Relaxed crystal structures

RbSc4S6 (P2/m), relaxed in r2SCAN:
{"group": "P2/m", "cell": {"a": 6.407, "b": 3.738, "c": 10.989, "beta": 89.63}, "sites": [["Rb", "1a", 0, 0, 0], ["S", "2m", 0.3352, 0, 0.2325], ["S", "2n", 0.8353, 0.5, 0.2321], ["Sc", "2m", 0.6664, 0, 0.3527], ["Sc", "2n", 0.1698, 0.5, 0.3523], ["S", "1c", 0, 0, 0.5], ["S", "1h", 0.5, 0.5, 0.5]]}

CsSc4S6 (P2/m), relaxed in r2SCAN:
{"group": "P2/m", "cell": {"a": 6.405, "b": 3.749, "c": 11.39, "beta": 89.49}, "sites": [["Cs", "1a", 0, 0, 0], ["S", "2m", 0.3363, 0, 0.2419], ["S", "2n", 0.8357, 0.5, 0.2421], ["Sc", "2m", 0.6673, 0, 0.3582], ["Sc", "2n", 0.1703, 0.5, 0.3574], ["S", "1c", 0, 0, 0.5], ["S", "1h", 0.5, 0.5, 0.5]]}

CsSc3HfS6 (P21/m), relaxed in r2SCAN:
{"group": "P2_1/m", "cell": {"a": 6.372, "b": 7.456, "c": 11.385, "beta": 89.65}, "sites": [["Cs", "2a", 0, 0, 0], ["S", "4f", 0.3324, 0.0063, 0.2433], ["S", "2e", 0.8389, 0.25, 0.2416], ["S", "2e", 0.8331, 0.75, 0.2424], ["Sc", "4f", 0.67, -0.0003, 0.3613], ["Hf", "2e", 0.1659, 0.25, 0.3658], ["Sc", "2e", 0.1684, 0.75, 0.3611], ["S", "2c", 0, 0, 0.5], ["S", "2e", 0.5039, 0.25, 0.5002]]}

CsSc4Se4S2 (P2/m), relaxed in r2SCAN:
{"group": "P2/m", "cell": {"a": 6.557, "b": 3.835, "c": 11.738, "beta": 89.39}, "sites": [["Cs", "1a", 0, 0, 0], ["Se", "2m", 0.3388, 0, 0.2404], ["Se", "2n", 0.8353, 0.5, 0.2417], ["Sc", "2m", 0.6673, 0, 0.3664], ["Sc", "2n", 0.1702, 0.5, 0.364], ["S", "1c", 0, 0, 0.5], ["S", "1h", 0.5, 0.5, 0.5]]}

CsSc4S6 (P21/m), relaxed in r2SCAN:
{"group": "P2_1/m", "cell": {"a": 6.435, "b": 7.427, "c": 11.705, "beta": 79.09}, "sites": [["Cs", "2e", 0.1894, 0.25, 0.0034], ["S", "4f", 0.9211, -0.0012, 0.2434], ["S", "2e", 0.4232, 0.25, 0.2438], ["S", "2e", 0.4205, 0.75, 0.2445], ["Sc", "4f", 0.2157, -0.0001, 0.3582], ["Sc", "2e", 0.7148, 0.25, 0.3585], ["Sc", "2e", 0.7128, 0.75, 0.3612], ["S", "2d", 0.5, 0, 0.5], ["S", "2e", -0.0001, 0.25, 0.4996]]}

CsSc3ZrS6 (P21/m), relaxed in r2SCAN:
{"group": "P2_1/m", "cell": {"a": 6.42, "b": 7.422, "c": 11.678, "beta": 79.18}, "sites": [["Cs", "2e", 0.1856, 0.25, 0.0038], ["S", "4f", 0.9201, -0.004, 0.2434], ["S", "2e", 0.4221, 0.25, 0.2442], ["S", "2e", 0.4201, 0.75, 0.2414], ["Sc", "4f", 0.2194, -0.0005, 0.3596], ["Sc", "2e", 0.7144, 0.25, 0.3597], ["Zr", "2e", 0.7039, 0.75, 0.3699], ["S", "2d", 0.5, 0, 0.5], ["S", "2e", -0.0076, 0.25, 0.4986]]}

CsSc4S6 (C2/m), relaxed in r2SCAN:
{"group": "C2/m", "cell": {"a": 6.453, "b": 11.172, "c": 14.383, "beta": 98.65}, "sites": [["Cs", "4g", 0, 0.3331, 0], ["S", "4i", 0.3949, 0, 0.1894], ["S", "8j", 0.3965, 0.3338, 0.1902], ["Sc", "4i", 0.7598, 0, 0.2851], ["Sc", "8j", 0.7618, 0.334, 0.2852], ["S", "4i", 0.1258, 0, 0.3946], ["S", "8j", 0.134, 0.3307, 0.3947], ["Sc", "4h", 0, 0.1665, 0.5]]}

RbSc4S6 (P21/m), relaxed in r2SCAN:
{"group": "P2_1/m", "cell": {"a": 6.431, "b": 7.424, "c": 11.305, "beta": 78.73}, "sites": [["Rb", "2e", 0.1861, 0.25, 0.0038], ["S", "4f", 0.9242, -0.0014, 0.2336], ["S", "2e", 0.4259, 0.25, 0.2343], ["S", "2e", 0.4241, 0.75, 0.2352], ["Sc", "4f", 0.2182, -0.0002, 0.3527], ["Sc", "2e", 0.7168, 0.25, 0.3532], ["Sc", "2e", 0.715, 0.75, 0.3565], ["S", "2d", 0.5, 0, 0.5], ["S", "2e", -0.0005, 0.25, 0.4995]]}

RbSc4S6 (C2/m), relaxed in r2SCAN:
{"group": "C2/m", "cell": {"a": 6.441, "b": 11.152, "c": 14, "beta": 98.87}, "sites": [["Rb", "4g", 0, 0.3328, 0], ["S", "4i", 0.3922, 0, 0.1803], ["S", "8j", 0.3934, 0.3336, 0.1811], ["Sc", "4i", 0.7579, 0, 0.2789], ["Sc", "8j", 0.7598, 0.334, 0.279], ["S", "4i", 0.1249, 0, 0.3915], ["S", "8j", 0.133, 0.3307, 0.3916], ["Sc", "4h", 0, 0.1666, 0.5]]}
